Relaxed structures from a DFT study of these cases:
- isopropoxodimethylaluminium adsorbed on Cu2O(100) with 5.6 bridging OH per nm² (a model of copper's native oxide)
- the reaction O-H* + AlMe2(OiPr) → O-AlMe2* + iPrOH (AlMe2(OiPr) = isopropoxodimethylaluminium) on Cu2O(100) with 5.6 bridging OH per nm² (a model of copper's native oxide)
- the reaction O-H* + AlMe2(OiPr) → O-AlMe(OiPr)* + CH4 (AlMe2(OiPr) = isopropoxodimethylaluminium) on Cu2O(100) with 5.6 bridging OH per nm² (a model of copper's native oxide)
- the reaction AlMe2(OiPr) → AlMe(OiPr)* + Me* (AlMe2(OiPr) = isopropoxodimethylaluminium) on Cu2O(100) with 5.6 bridging OH per nm² (a model of copper's native oxide)

They can include metastable forms and reference structures, such as a clean host or a free molecule. Learned potentials proposed many of the starting structures, and made any amorphous part.

A slab (AlC5Cu64H29O41), relaxed in r2SCAN+rVV10 with the first 56 atoms held:
140
Lattice="11.9648 0 0 0 11.9648 0 0 0 32.5" pbc="T T F"
H 2.984 0.804 6.008
H 8.967 0.816 6.012
H 5.975 3.802 6.002
H 11.955 3.81 6.005
H 2.991 6.791 6.003
H 8.97 6.787 6
H -0.001 9.783 6.015
H 5.982 9.79 6.003
O 5.976 2.989 6.521
O 11.957 2.994 6.521
O 2.989 5.976 6.522
O 8.971 5.975 6.521
O 5.98 8.975 6.521
O 11.962 8.967 6.53
O 2.984 11.954 6.526
O 8.966 11.963 6.525
Cu 1.565 0.014 7.71
Cu 4.402 0.014 7.711
Cu 7.549 0.019 7.712
Cu 10.384 0.017 7.71
Cu 1.411 3.013 7.706
Cu 4.558 3.011 7.706
Cu 7.394 3.013 7.707
Cu 10.54 3.014 7.707
Cu 1.57 6.001 7.706
Cu 4.406 5.999 7.708
Cu 7.552 5.999 7.706
Cu 10.388 6.001 7.708
Cu 1.416 8.988 7.714
Cu 4.563 8.997 7.706
Cu 7.397 8.995 7.708
Cu 10.542 8.988 7.713
O 5.975 0.001 8.656
O 2.984 2.988 8.651
O 8.967 2.99 8.653
O 5.98 5.982 8.652
O 11.962 5.983 8.652
O 2.992 8.972 8.655
O 8.968 8.971 8.656
O 11.957 11.963 8.655
Cu 2.983 1.487 9.714
Cu 5.978 1.505 9.71
Cu 8.969 1.488 9.714
Cu 11.958 1.503 9.708
Cu 2.985 4.491 9.708
Cu 5.98 4.481 9.716
Cu 8.97 4.493 9.71
Cu 11.96 4.482 9.714
Cu 2.989 7.469 9.715
Cu 5.978 7.486 9.708
Cu 8.969 7.469 9.718
Cu 11.961 7.485 9.71
Cu 2.986 10.476 9.71
Cu 5.977 10.464 9.718
Cu 8.969 10.476 9.71
Cu 11.958 10.46 9.715
O 5.973 2.992 10.792
O 11.932 2.99 10.786
O 3.01 5.977 10.793
O 8.99 5.976 10.792
O 5.959 8.974 10.785
O 11.922 8.97 10.793
O 3.052 11.961 10.797
O 8.954 11.958 10.788
Cu 1.477 2.964 11.83
Cu 4.468 2.984 11.848
Cu 7.487 5.98 11.837
Cu 10.517 5.981 11.805
Cu 1.463 8.968 11.848
Cu 4.455 8.979 11.838
Cu 1.538 11.942 11.843
Cu 10.465 11.925 11.839
Cu 4.533 0.045 11.905
Cu 7.494 0.035 11.906
Cu 7.462 2.965 11.867
Cu 10.465 2.991 11.895
Cu 1.512 5.97 11.86
Cu 4.513 5.957 11.862
Cu 7.431 8.938 11.879
Cu 10.428 8.938 11.872
O 8.955 2.902 12.923
O 2.966 2.958 12.906
O 0.007 5.947 12.926
O 6.023 5.944 12.929
O 8.923 8.886 12.94
O 2.964 8.976 12.907
O 0.017 11.923 12.88
O 6.024 0.125 13.005
Cu 9.098 1.27 13.81
Cu 0.049 1.526 13.839
Cu 0.158 4.359 13.833
Cu 2.951 4.541 13.848
Cu 9.123 7.293 13.825
Cu 5.802 7.555 13.796
Cu 2.94 1.388 13.867
Cu 5.754 4.392 13.883
Cu 2.959 7.398 13.851
Cu 0.034 7.538 13.858
Cu 0.03 10.366 13.856
Cu 9.036 10.443 13.894
Cu 2.946 10.546 13.866
Cu 5.856 10.484 13.876
Cu 5.778 1.67 13.981
Cu 8.336 3.535 14.538
H 10.228 5.453 14.783
O 9.341 5.82 14.939
O 5.588 9.002 14.932
O 0.056 2.95 15.024
O 2.875 5.97 15.025
O 11.943 8.954 15.046
O 5.378 3.066 15.138
O 2.855 11.949 15.072
O 9.094 11.862 15.064
H 9.929 11.852 15.548
H 0.846 2.922 15.578
H 3.649 5.964 15.602
H 0.761 8.943 15.611
H 3.645 11.951 15.627
H 6.209 8.918 15.667
H 6.058 3.186 15.817
H 6.444 6.698 16.175
O 8.039 3.895 16.37
H 10.034 2.181 16.566
H 7.54 1.944 16.74
Al 8.722 5.574 16.653
H 7.625 7.878 16.78
C 7.252 6.852 16.901
C 8.075 2.749 17.261
C 9.496 2.285 17.511
H 11.114 5.034 17.473
C 10.287 5.657 17.832
H 10.66 6.688 17.846
H 6.803 6.798 17.898
H 9.484 1.316 18.017
H 10.038 2.996 18.135
H 6.314 3.423 18.324
C 7.336 3.106 18.537
H 10.107 5.378 18.875
H 7.85 3.918 19.059
H 7.298 2.245 19.208

A slab (AlC5Cu64H29O41), relaxed in r2SCAN+rVV10 with the first 56 atoms held:
140
Lattice="11.9648 0 0 0 11.9648 0 0 0 32.5" pbc="T T F"
H 2.984 0.804 6.008
H 8.967 0.816 6.012
H 5.975 3.802 6.002
H 11.955 3.81 6.005
H 2.991 6.791 6.003
H 8.97 6.787 6
H -0.001 9.783 6.015
H 5.982 9.79 6.003
O 5.976 2.989 6.521
O 11.957 2.994 6.521
O 2.989 5.976 6.522
O 8.971 5.975 6.521
O 5.98 8.975 6.521
O 11.962 8.967 6.53
O 2.984 11.954 6.526
O 8.966 11.963 6.525
Cu 1.565 0.014 7.71
Cu 4.402 0.014 7.711
Cu 7.549 0.019 7.712
Cu 10.384 0.017 7.71
Cu 1.411 3.013 7.706
Cu 4.558 3.011 7.706
Cu 7.394 3.013 7.707
Cu 10.54 3.014 7.707
Cu 1.57 6.001 7.706
Cu 4.406 5.999 7.708
Cu 7.552 5.999 7.706
Cu 10.388 6.001 7.708
Cu 1.416 8.988 7.714
Cu 4.563 8.997 7.706
Cu 7.397 8.995 7.708
Cu 10.542 8.988 7.713
O 5.975 0.001 8.656
O 2.984 2.988 8.651
O 8.967 2.99 8.653
O 5.98 5.982 8.652
O 11.962 5.983 8.652
O 2.992 8.972 8.655
O 8.968 8.971 8.656
O 11.957 11.963 8.655
Cu 2.983 1.487 9.714
Cu 5.978 1.505 9.71
Cu 8.969 1.488 9.714
Cu 11.958 1.503 9.708
Cu 2.985 4.491 9.708
Cu 5.98 4.481 9.716
Cu 8.97 4.493 9.71
Cu 11.96 4.482 9.714
Cu 2.989 7.469 9.715
Cu 5.978 7.486 9.708
Cu 8.969 7.469 9.718
Cu 11.961 7.485 9.71
Cu 2.986 10.476 9.71
Cu 5.977 10.464 9.718
Cu 8.969 10.476 9.71
Cu 11.958 10.46 9.715
O 5.984 2.991 10.792
O 11.961 2.991 10.784
O 3.02 5.975 10.79
O 8.962 5.978 10.792
O 5.95 8.97 10.795
O 11.951 8.973 10.791
O 2.996 11.959 10.788
O 8.979 11.962 10.791
Cu 10.475 6.004 11.836
Cu 1.513 0.013 11.869
Cu 10.474 0.026 11.867
Cu 1.492 2.985 11.856
Cu 4.494 2.965 11.865
Cu 7.481 2.993 11.859
Cu 10.467 3.002 11.857
Cu 1.551 5.977 11.89
Cu 4.485 5.959 11.899
Cu 7.482 5.983 11.88
Cu 1.473 8.944 11.872
Cu 4.464 8.931 11.88
Cu 7.448 8.974 11.863
Cu 10.451 8.983 11.856
Cu 4.486 11.947 11.864
Cu 7.489 11.951 11.867
O 0.015 0.059 12.925
O 2.992 2.963 12.918
O 8.973 3.006 12.929
O 0.018 6.043 12.888
O 2.963 8.853 12.947
O 8.951 8.983 12.921
O 5.986 11.937 12.927
O 5.99 5.982 12.957
Cu 11.885 4.448 13.796
Cu 11.902 7.62 13.831
Cu 3.019 1.38 13.853
Cu 8.989 1.428 13.871
Cu 6.058 1.547 13.869
Cu 0.014 1.624 13.888
Cu 6.068 4.401 13.884
Cu 3.119 4.535 13.869
Cu 9.036 4.578 13.882
Cu 3.024 7.266 13.884
Cu 9.014 7.42 13.883
Cu 6.017 7.552 13.903
Cu 3.02 10.445 13.858
Cu 5.982 10.371 13.885
Cu 11.936 10.459 13.871
Cu 8.983 10.557 13.869
O 6.087 2.972 15.047
O 11.889 3.068 15.005
O 11.795 9.032 15.022
O 3.013 11.891 14.999
O 8.952 0.009 15.056
O 9.01 6 15.062
O 5.941 8.964 15.085
O 3.282 5.908 15.213
H 4.227 5.974 15.432
H 0.763 3.225 15.517
H 9.758 0.01 15.587
H 6.906 2.967 15.557
H 9.808 6.008 15.608
H 6.73 8.976 15.641
H 3.804 11.899 15.551
H 0.561 8.997 15.65
H 0.159 6.197 15.861
O 2.186 3.599 16.335
H 1.903 1.592 16.514
H 4.346 2.116 16.594
Al 2.385 5.294 16.804
C 0.636 6.193 16.852
C 2.279 2.417 17.135
H 0.663 7.23 17.201
C 3.724 2.117 17.492
H 11.92 5.651 17.519
H 4.748 5.289 17.869
H 3.802 1.144 17.986
H 0.362 2.758 18.068
C 3.769 5.705 18.137
H 4.121 2.874 18.172
H 3.904 6.786 18.249
C 1.39 2.539 18.362
H 1.395 1.612 18.94
H 1.745 3.342 19.016
H 3.537 5.319 19.134

A slab (AlC5Cu64H29O41), relaxed in r2SCAN+rVV10 with the first 56 atoms held:
140
Lattice="11.9648 0 0 0 11.9648 0 0 0 32.5" pbc="T T F"
H 2.984 0.804 6.008
H 8.967 0.816 6.012
H 5.975 3.802 6.002
H 11.955 3.81 6.005
H 2.991 6.791 6.003
H 8.97 6.787 6
H -0.001 9.783 6.015
H 5.982 9.79 6.003
O 5.976 2.989 6.521
O 11.957 2.994 6.521
O 2.989 5.976 6.522
O 8.971 5.975 6.521
O 5.98 8.975 6.521
O 11.962 8.967 6.53
O 2.984 11.954 6.526
O 8.966 11.963 6.525
Cu 1.565 0.014 7.71
Cu 4.402 0.014 7.711
Cu 7.549 0.019 7.712
Cu 10.384 0.017 7.71
Cu 1.411 3.013 7.706
Cu 4.558 3.011 7.706
Cu 7.394 3.013 7.707
Cu 10.54 3.014 7.707
Cu 1.57 6.001 7.706
Cu 4.406 5.999 7.708
Cu 7.552 5.999 7.706
Cu 10.388 6.001 7.708
Cu 1.416 8.988 7.714
Cu 4.563 8.997 7.706
Cu 7.397 8.995 7.708
Cu 10.542 8.988 7.713
O 5.975 0.001 8.656
O 2.984 2.988 8.651
O 8.967 2.99 8.653
O 5.98 5.982 8.652
O 11.962 5.983 8.652
O 2.992 8.972 8.655
O 8.968 8.971 8.656
O 11.957 11.963 8.655
Cu 2.983 1.487 9.714
Cu 5.978 1.505 9.71
Cu 8.969 1.488 9.714
Cu 11.958 1.503 9.708
Cu 2.985 4.491 9.708
Cu 5.98 4.481 9.716
Cu 8.97 4.493 9.71
Cu 11.96 4.482 9.714
Cu 2.989 7.469 9.715
Cu 5.978 7.486 9.708
Cu 8.969 7.469 9.718
Cu 11.961 7.485 9.71
Cu 2.986 10.476 9.71
Cu 5.977 10.464 9.718
Cu 8.969 10.476 9.71
Cu 11.958 10.46 9.715
O 6.015 2.993 10.793
O 11.951 2.989 10.786
O 2.991 5.975 10.785
O 8.976 5.977 10.793
O 0.007 8.97 10.793
O 5.981 8.974 10.788
O 2.977 11.959 10.79
O 8.93 11.963 10.795
Cu 1.5 2.956 11.83
Cu 1.469 11.937 11.845
Cu 4.457 0.025 11.879
Cu 7.442 0.035 11.88
Cu 4.543 2.976 11.89
Cu 7.482 3.004 11.9
Cu 10.475 2.977 11.878
Cu 1.496 5.959 11.856
Cu 4.486 5.969 11.858
Cu 7.486 5.995 11.866
Cu 10.473 5.969 11.859
Cu 1.502 8.93 11.869
Cu 4.5 8.946 11.872
Cu 7.471 8.979 11.863
Cu 10.477 8.977 11.864
Cu 10.429 11.95 11.858
O 3.008 2.904 12.882
O 0.003 5.956 12.927
O 5.985 5.993 12.92
O 3.006 8.89 12.932
O 8.973 8.987 12.921
O 11.934 11.937 12.911
O 5.945 0.118 12.955
O 8.987 2.979 12.959
Cu 2.873 1.333 13.827
Cu 2.907 4.493 13.798
Cu 6.004 7.58 13.849
Cu 8.991 1.409 13.905
Cu 0.023 1.537 13.872
Cu 6.056 1.702 13.891
Cu 0.051 4.382 13.877
Cu 6.131 4.426 13.876
Cu 9.055 4.564 13.882
Cu 3.005 7.321 13.89
Cu 9.043 7.416 13.866
Cu 0.003 7.532 13.87
Cu 11.959 10.364 13.862
Cu 2.911 10.457 13.869
Cu 6.004 10.487 13.857
Cu 8.957 10.552 13.879
O 2.917 5.875 15.004
O 9.069 5.993 15.046
O 5.985 9.037 14.992
O 2.723 11.885 15.013
O 0.004 2.957 15.052
O 11.915 8.951 15.054
O 8.908 11.957 15.082
O 6.307 3.058 15.222
H 7.253 3 15.44
H 3.756 5.717 15.516
H 0.795 2.945 15.608
H 9.888 5.998 15.558
H 0.75 8.955 15.595
H 6.771 9.027 15.552
H 9.694 11.943 15.643
H 3.427 11.919 15.671
H 3.196 2.682 15.883
O 5.18 5.357 16.335
H 4.881 7.362 16.502
H 7.329 6.855 16.586
Al 5.404 3.667 16.811
C 3.677 2.727 16.871
C 5.263 6.544 17.128
H 3.741 1.701 17.249
H 2.981 3.262 17.528
C 6.705 6.858 17.484
H 7.763 3.711 17.889
H 6.774 7.836 17.968
C 6.789 3.278 18.149
H 3.35 6.187 18.062
H 7.108 6.11 18.171
H 6.94 2.198 18.258
C 4.375 6.423 18.356
H 4.367 7.356 18.925
H 4.74 5.631 19.017
H 6.544 3.656 19.146

A slab (AlC5Cu64H29O41), relaxed in r2SCAN+rVV10 with the first 56 atoms held:
140
Lattice="11.9648 0 0 0 11.9648 0 0 0 32.5" pbc="T T F"
H 2.984 0.804 6.008
H 8.967 0.816 6.012
H 5.975 3.802 6.002
H 11.955 3.81 6.005
H 2.991 6.791 6.003
H 8.97 6.787 6
H -0.001 9.783 6.015
H 5.982 9.79 6.003
O 5.976 2.989 6.521
O 11.957 2.994 6.521
O 2.989 5.976 6.522
O 8.971 5.975 6.521
O 5.98 8.975 6.521
O 11.962 8.967 6.53
O 2.984 11.954 6.526
O 8.966 11.963 6.525
Cu 1.565 0.014 7.71
Cu 4.402 0.014 7.711
Cu 7.549 0.019 7.712
Cu 10.384 0.017 7.71
Cu 1.411 3.013 7.706
Cu 4.558 3.011 7.706
Cu 7.394 3.013 7.707
Cu 10.54 3.014 7.707
Cu 1.57 6.001 7.706
Cu 4.406 5.999 7.708
Cu 7.552 5.999 7.706
Cu 10.388 6.001 7.708
Cu 1.416 8.988 7.714
Cu 4.563 8.997 7.706
Cu 7.397 8.995 7.708
Cu 10.542 8.988 7.713
O 5.975 0.001 8.656
O 2.984 2.988 8.651
O 8.967 2.99 8.653
O 5.98 5.982 8.652
O 11.962 5.983 8.652
O 2.992 8.972 8.655
O 8.968 8.971 8.656
O 11.957 11.963 8.655
Cu 2.983 1.487 9.714
Cu 5.978 1.505 9.71
Cu 8.969 1.488 9.714
Cu 11.958 1.503 9.708
Cu 2.985 4.491 9.708
Cu 5.98 4.481 9.716
Cu 8.97 4.493 9.71
Cu 11.96 4.482 9.714
Cu 2.989 7.469 9.715
Cu 5.978 7.486 9.708
Cu 8.969 7.469 9.718
Cu 11.961 7.485 9.71
Cu 2.986 10.476 9.71
Cu 5.977 10.464 9.718
Cu 8.969 10.476 9.71
Cu 11.958 10.46 9.715
O 5.962 2.995 10.795
O 11.942 2.99 10.782
O 3.002 5.977 10.794
O 8.891 5.976 10.792
O 0.083 8.97 10.793
O 5.958 8.973 10.794
O 3.042 11.953 10.782
O 8.948 11.963 10.787
Cu 1.503 2.988 11.818
Cu 4.444 3 11.836
Cu 10.438 3.002 11.849
Cu 10.422 6.004 11.81
Cu 7.492 8.985 11.812
Cu 10.529 8.972 11.832
Cu 1.53 11.894 11.82
Cu 10.468 11.925 11.823
Cu 4.524 0.035 11.873
Cu 7.481 0.096 11.89
Cu 7.444 3.006 11.88
Cu 1.527 5.999 11.879
Cu 7.408 5.952 11.887
Cu 4.51 8.85 11.923
Cu 1.558 8.861 11.904
Cu 4.394 5.976 11.99
O 11.938 6.081 12.844
O 2.97 3.004 12.907
O 8.945 2.999 12.933
O 9.006 8.979 12.86
O 0.02 11.867 12.859
O 5.995 0.187 12.971
O 5.934 6.014 12.995
O 3.037 8.64 13.002
Cu 2.923 1.362 13.737
Cu 0.01 4.446 13.696
Cu 2.832 4.862 13.687
Cu 0.076 1.501 13.76
Cu 9.037 7.418 13.835
Cu 6.211 7.633 13.828
Cu 2.958 10.322 13.769
Cu 6.208 10.561 13.843
Cu 9.086 10.553 13.816
Cu 9.108 1.424 13.86
Cu 5.658 1.718 13.942
Cu 9.045 4.572 13.868
Cu 11.957 7.62 13.858
Cu 0.067 10.347 13.883
Cu 5.597 4.498 13.963
Cu 2.933 7.39 14.398
O 0.1 2.985 14.831
O 2.866 11.831 14.842
O 6.388 9.102 14.947
O 9.008 6.007 15.021
O 9.13 11.955 15.023
O 11.936 8.98 15.117
H 0.978 3.099 15.241
O 5.311 3.099 15.154
H 7.262 9.105 15.359
H 3.607 11.845 15.46
H 9.96 11.943 15.516
O 2.559 4.188 15.57
H 9.797 6.002 15.587
H 3.386 3.704 15.724
H 11.776 6.153 15.659
H 0.767 8.914 15.662
H 5.988 3.117 15.841
H 4.176 9.269 15.922
H 5.526 7.021 16.065
O 2.848 6.902 16.228
C 0.059 5.704 16.632
H 11.436 4.786 16.738
Al 2.002 5.381 16.806
C 3.762 9.048 16.911
H 2.754 9.463 16.983
C 5.122 6.916 17.077
C 3.75 7.555 17.159
H 5.063 5.854 17.317
H 11.69 6.415 17.397
H 4.393 9.551 17.648
H 5.819 7.392 17.769
H 3.336 7.372 18.158
C 2.6 4.819 18.594
H 3.675 4.646 18.703
H 2.109 3.872 18.844
H 2.313 5.521 19.383

A slab (AlC5Cu64H29O41), relaxed in r2SCAN+rVV10 with the first 56 atoms held:
140
Lattice="11.9648 0 0 0 11.9648 0 0 0 32.5" pbc="T T F"
H 2.984 0.804 6.008
H 8.967 0.816 6.012
H 5.975 3.802 6.002
H 11.955 3.81 6.005
H 2.991 6.791 6.003
H 8.97 6.787 6
H -0.001 9.783 6.015
H 5.982 9.79 6.003
O 5.976 2.989 6.521
O 11.957 2.994 6.521
O 2.989 5.976 6.522
O 8.971 5.975 6.521
O 5.98 8.975 6.521
O 11.962 8.967 6.53
O 2.984 11.954 6.526
O 8.966 11.963 6.525
Cu 1.565 0.014 7.71
Cu 4.402 0.014 7.711
Cu 7.549 0.019 7.712
Cu 10.384 0.017 7.71
Cu 1.411 3.013 7.706
Cu 4.558 3.011 7.706
Cu 7.394 3.013 7.707
Cu 10.54 3.014 7.707
Cu 1.57 6.001 7.706
Cu 4.406 5.999 7.708
Cu 7.552 5.999 7.706
Cu 10.388 6.001 7.708
Cu 1.416 8.988 7.714
Cu 4.563 8.997 7.706
Cu 7.397 8.995 7.708
Cu 10.542 8.988 7.713
O 5.975 0.001 8.656
O 2.984 2.988 8.651
O 8.967 2.99 8.653
O 5.98 5.982 8.652
O 11.962 5.983 8.652
O 2.992 8.972 8.655
O 8.968 8.971 8.656
O 11.957 11.963 8.655
Cu 2.983 1.487 9.714
Cu 5.978 1.505 9.71
Cu 8.969 1.488 9.714
Cu 11.958 1.503 9.708
Cu 2.985 4.491 9.708
Cu 5.98 4.481 9.716
Cu 8.97 4.493 9.71
Cu 11.96 4.482 9.714
Cu 2.989 7.469 9.715
Cu 5.978 7.486 9.708
Cu 8.969 7.469 9.718
Cu 11.961 7.485 9.71
Cu 2.986 10.476 9.71
Cu 5.977 10.464 9.718
Cu 8.969 10.476 9.71
Cu 11.958 10.46 9.715
O 3.009 0.001 10.784
O 9.029 -0.001 10.791
O 6.002 2.99 10.793
O 11.935 2.985 10.779
O 2.989 5.979 10.792
O 8.966 5.976 10.798
O 0.01 8.968 10.796
O 5.898 8.97 10.791
Cu 4.523 0.039 11.829
Cu 1.475 3.026 11.827
Cu 1.479 5.986 11.827
Cu 4.49 5.973 11.839
Cu 7.42 8.971 11.819
Cu 10.445 8.956 11.822
Cu 7.528 0.011 11.851
Cu 7.495 2.996 11.87
Cu 10.462 2.986 11.873
Cu 4.502 3.059 11.853
Cu 7.465 5.981 11.869
Cu 10.47 5.985 11.864
Cu 1.477 8.988 11.911
Cu 4.453 8.957 11.939
Cu 1.54 11.904 11.884
Cu 10.518 11.897 11.88
O 6.02 0.043 12.899
O 2.975 3.127 12.878
O 0.016 6.014 12.922
O 5.956 5.993 12.935
O 8.927 8.962 12.866
O 8.983 2.991 12.956
O 2.956 9.051 12.999
O 0.055 11.794 12.954
Cu 0.017 1.436 13.827
Cu 3.119 1.575 13.835
Cu 0.009 4.375 13.777
Cu 11.693 7.588 13.844
Cu 6.04 10.424 13.838
Cu 8.934 10.532 13.831
Cu 3.203 10.724 13.796
Cu 8.978 1.402 13.878
Cu 6.051 1.612 13.855
Cu 6.028 4.427 13.887
Cu 2.87 4.649 13.901
Cu 8.96 4.569 13.894
Cu 8.925 7.402 13.851
Cu 6.088 7.57 13.856
Cu 11.73 10.267 13.943
Cu 2.277 8.577 14.645
O 11.919 2.911 14.921
O 3.253 0.171 15.015
O 6.053 8.999 15.022
O 8.897 11.935 15.044
O 6.013 3.008 15.068
O 8.866 5.997 15.059
O 11.285 8.897 15.109
O 2.934 6.02 15.166
H 3.85 6.335 15.167
H 4.111 0.214 15.457
H 0.726 2.921 15.499
H 6.862 9.015 15.548
H 6.823 3.015 15.593
H 9.637 6.012 15.642
H 9.695 11.905 15.586
H 11.685 5.863 15.755
H 11.957 8.793 15.802
H 1.52 10.902 16.364
O 1.864 8.226 16.452
H 3.939 9.942 16.46
C 0.207 5.719 16.729
Al 2.046 6.422 16.727
H 0.084 4.666 16.993
C 1.338 10.426 17.332
C 3.683 9.512 17.433
H 0.278 10.18 17.422
H 11.594 6.299 17.46
C 2.204 9.193 17.485
H 4.284 8.613 17.571
H 4.285 6.224 18.038
H 1.581 11.153 18.11
C 3.227 6.032 18.245
H 3.947 10.23 18.213
H 1.971 8.706 18.439
H 3.153 4.973 18.513
H 2.977 6.595 19.15

A slab (AlC5Cu64H29O41), relaxed in r2SCAN+rVV10 with the first 56 atoms held:
140
Lattice="11.9648 0 0 0 11.9648 0 0 0 32.5" pbc="T T F"
H 2.984 0.804 6.008
H 8.967 0.816 6.012
H 5.975 3.802 6.002
H 11.955 3.81 6.005
H 2.991 6.791 6.003
H 8.97 6.787 6
H -0.001 9.783 6.015
H 5.982 9.79 6.003
O 5.976 2.989 6.521
O 11.957 2.994 6.521
O 2.989 5.976 6.522
O 8.971 5.975 6.521
O 5.98 8.975 6.521
O 11.962 8.967 6.53
O 2.984 11.954 6.526
O 8.966 11.963 6.525
Cu 1.565 0.014 7.71
Cu 4.402 0.014 7.711
Cu 7.549 0.019 7.712
Cu 10.384 0.017 7.71
Cu 1.411 3.013 7.706
Cu 4.558 3.011 7.706
Cu 7.394 3.013 7.707
Cu 10.54 3.014 7.707
Cu 1.57 6.001 7.706
Cu 4.406 5.999 7.708
Cu 7.552 5.999 7.706
Cu 10.388 6.001 7.708
Cu 1.416 8.988 7.714
Cu 4.563 8.997 7.706
Cu 7.397 8.995 7.708
Cu 10.542 8.988 7.713
O 5.975 0.001 8.656
O 2.984 2.988 8.651
O 8.967 2.99 8.653
O 5.98 5.982 8.652
O 11.962 5.983 8.652
O 2.992 8.972 8.655
O 8.968 8.971 8.656
O 11.957 11.963 8.655
Cu 2.983 1.487 9.714
Cu 5.978 1.505 9.71
Cu 8.969 1.488 9.714
Cu 11.958 1.503 9.708
Cu 2.985 4.491 9.708
Cu 5.98 4.481 9.716
Cu 8.97 4.493 9.71
Cu 11.96 4.482 9.714
Cu 2.989 7.469 9.715
Cu 5.978 7.486 9.708
Cu 8.969 7.469 9.718
Cu 11.961 7.485 9.71
Cu 2.986 10.476 9.71
Cu 5.977 10.464 9.718
Cu 8.969 10.476 9.71
Cu 11.958 10.46 9.715
O 5.966 2.992 10.789
O 11.96 2.989 10.791
O 2.981 5.977 10.788
O 9 5.976 10.788
O 5.992 8.972 10.788
O 11.961 8.971 10.793
O 2.963 11.963 10.792
O 8.978 11.96 10.793
Cu 4.469 0.015 11.847
Cu 7.467 2.963 11.849
Cu 7.504 5.999 11.85
Cu 1.479 0.003 11.879
Cu 10.47 2.942 11.865
Cu 1.483 2.991 11.873
Cu 4.475 2.996 11.866
Cu 1.501 5.968 11.878
Cu 4.482 6.007 11.85
Cu 10.484 5.968 11.871
Cu 1.496 8.98 11.857
Cu 4.493 8.987 11.855
Cu 7.486 8.973 11.868
Cu 10.48 8.964 11.88
Cu 10.435 11.946 11.91
Cu 7.501 11.953 11.886
O 5.975 0.039 12.9
O 8.963 2.861 12.916
O 2.981 2.996 12.938
O 0.008 5.955 12.948
O 5.998 6.04 12.892
O 2.995 8.998 12.92
O 8.983 8.977 12.941
O 11.947 0.005 12.952
Cu 5.995 1.634 13.823
Cu 6.007 4.481 13.845
Cu 8.999 4.453 13.825
Cu 8.997 7.376 13.847
Cu 5.939 10.4 13.809
Cu 8.877 1.288 13.878
Cu 3.017 1.433 13.897
Cu 0.005 1.563 13.912
Cu 11.951 4.382 13.893
Cu 3.023 4.575 13.876
Cu 3.023 7.42 13.864
Cu 0.078 7.538 13.876
Cu 6.001 7.585 13.883
Cu 0.077 10.4 13.891
Cu 3.039 10.562 13.886
Cu 8.965 10.556 13.889
O 5.95 3.058 15.007
O 8.976 5.898 14.962
O 3.001 6.002 15.049
O 0.113 8.968 15.046
O 5.899 9.016 15.01
O 2.987 0.013 15.072
O 11.889 2.974 15.094
O 9.034 11.917 15.254
H 9.963 0.019 15.532
H 9.749 5.893 15.54
H 0.939 8.966 15.546
H 3.77 0.024 15.64
H 6.727 3.054 15.579
H 3.81 6.009 15.576
H 6.678 9.134 15.616
H 5.799 0.052 15.727
H 0.708 2.979 15.657
H 9.936 7.931 16.392
H 7.488 7.006 16.597
O 7.969 9.655 16.599
C 6.224 0.178 16.733
Al 8.046 11.403 16.833
H 6.104 1.229 17.006
C 9.794 8.306 17.409
H 5.594 11.553 17.412
H 10.458 9.163 17.528
C 7.398 7.523 17.556
C 8.344 8.711 17.605
H 6.365 7.852 17.681
H 10.091 7.534 18.123
H 10.316 11.635 18.086
C 9.295 0.045 18.223
H 9.362 1.138 18.249
H 7.634 6.811 18.35
H 8.248 9.187 18.593
H 8.989 11.698 19.227
